Relaxed structures: HgInPS

In HgInPS, a fraction x of the Hg atoms was replaced by Zn. Every composition used one cell of 12 atoms with 3 of these sites, and the atoms and the lattice relaxed.

HgInPS (Cm), relaxed in HSE06 (VASP):
{"group": "Cm", "cell": {"a": 7.23, "b": 4.174, "c": 7.255, "beta": 109.42}, "sites": [["Hg", "2a", 0.4964, 0.5, 0.9899], ["In", "2a", 0.49, 0, 0.4695], ["P", "2a", 0.1178, 0, 0.3532], ["S", "2a", 0.1119, 0.5, 0.8358]]}

HgInPS (started in Cm), relaxed in PBEsol (VASP):
{"group": "R3m", "cell": {"a": 4.155, "c": 20.395}, "sites": [["Hg", "3a", 0, 0, 0.9964], ["In", "3a", 0, 0, 0.4899], ["P", "3a", 0, 0, 0.1174], ["S", "3a", 0, 0, 0.6126]]}

HgInPS (started in Cm), relaxed in r2SCAN (VASP):
{"group": "R3m", "cell": {"a": 4.176, "c": 20.574}, "sites": [["Hg", "3a", 0, 0, 0.9974], ["In", "3a", 0, 0, 0.4897], ["P", "3a", 0, 0, 0.1177], ["S", "3a", 0, 0, 0.6115]]}

ZnHg2In3P3S3 (Cm), relaxed in PBEsol (VASP):
{"group": "Cm", "cell": {"a": 7.11, "b": 12.327, "c": 7.082, "beta": 109.52}, "sites": [["Hg", "4b", 0.0016, 0.3324, 0.0071], ["In", "2a", 0.0165, 0.5, 0.5303], ["In", "4b", 0.0071, 0.1611, 0.5299], ["P", "2a", 0.3916, 0.5, 0.6787], ["P", "4b", 0.3806, 0.1679, 0.6387], ["S", "2a", 0.3677, 0, 0.153], ["S", "4b", 0.3926, 0.3439, 0.1536], ["Zn", "2a", 0.0119, 0, 0.0345]]}

ZnHg2In3P3S3 (Cm), relaxed in r2SCAN (VASP):
{"group": "Cm", "cell": {"a": 7.15, "b": 12.401, "c": 7.129, "beta": 109.48}, "sites": [["Hg", "4b", 0.4993, 0.1675, 0.9959], ["In", "2a", 0.4831, 0, 0.4693], ["In", "4b", 0.4927, 0.339, 0.4694], ["P", "2a", 0.1084, 0, 0.3215], ["P", "4b", 0.1197, 0.3322, 0.3626], ["S", "2a", 0.1324, 0.5, 0.8448], ["S", "4b", 0.1062, 0.1555, 0.8439], ["Zn", "2a", 0.4886, 0.5, 0.9658]]}

Zn2HgIn3P3S3 (Cm), relaxed in PBEsol (VASP):
{"group": "Cm", "cell": {"a": 7.026, "b": 12.179, "c": 6.974, "beta": 109.6}, "sites": [["Hg", "2a", 0.1654, 0.5, 0.9963], ["In", "2a", 0.1633, 0, 0.4712], ["In", "4b", 0.1538, 0.3281, 0.4708], ["P", "2a", 0.2882, 0.5, 0.3694], ["P", "4b", 0.277, 0.1657, 0.3291], ["S", "2a", 0.2661, 0, 0.8546], ["S", "4b", 0.2945, 0.322, 0.8552], ["Zn", "4b", 0.1574, 0.1661, 0.9717]]}

Zn2HgIn3P3S3 (Cm), relaxed in r2SCAN (VASP):
{"group": "Cm", "cell": {"a": 7.066, "b": 12.252, "c": 7.01, "beta": 109.58}, "sites": [["Hg", "2a", 0.1671, 0.5, 0], ["In", "2a", 0.17, 0, 0.5298], ["In", "4b", 0.1799, 0.3279, 0.5299], ["P", "2a", 0.0444, 0.5, 0.6284], ["P", "4b", 0.056, 0.1657, 0.6705], ["S", "2a", 0.0688, 0, 0.1471], ["S", "4b", 0.0388, 0.3212, 0.1464], ["Zn", "4b", 0.176, 0.1659, 0.0281]]}

ZnInPS (Cm), relaxed in HSE06 (VASP):
{"group": "Cm", "cell": {"a": 7.001, "b": 4.042, "c": 6.931, "beta": 109.68}, "sites": [["In", "2a", 0.4903, 0, 0.4712], ["P", "2a", 0.113, 0, 0.339], ["S", "2a", 0.1202, 0.5, 0.8602], ["Zn", "2a", 0.4927, 0.5, 0.9779]]}

ZnInPS (started in Cm), relaxed in PBEsol (VASP):
{"group": "R3m", "cell": {"a": 4.01, "c": 19.439}, "sites": [["In", "3a", 0, 0, 0.4907], ["P", "3a", 0, 0, 0.112], ["S", "3a", 0, 0, 0.621], ["Zn", "3a", 0, 0, 0.9923]]}

ZnInPS (Cm), relaxed in r2SCAN (VASP):
{"group": "Cm", "cell": {"a": 6.985, "b": 4.031, "c": 6.916, "beta": 109.68}, "sites": [["In", "2a", 0.0104, 0.5, 0.529], ["P", "2a", 0.3883, 0.5, 0.6629], ["S", "2a", 0.3789, 0, 0.1382], ["Zn", "2a", 0.0063, 0, 0.0216]]}
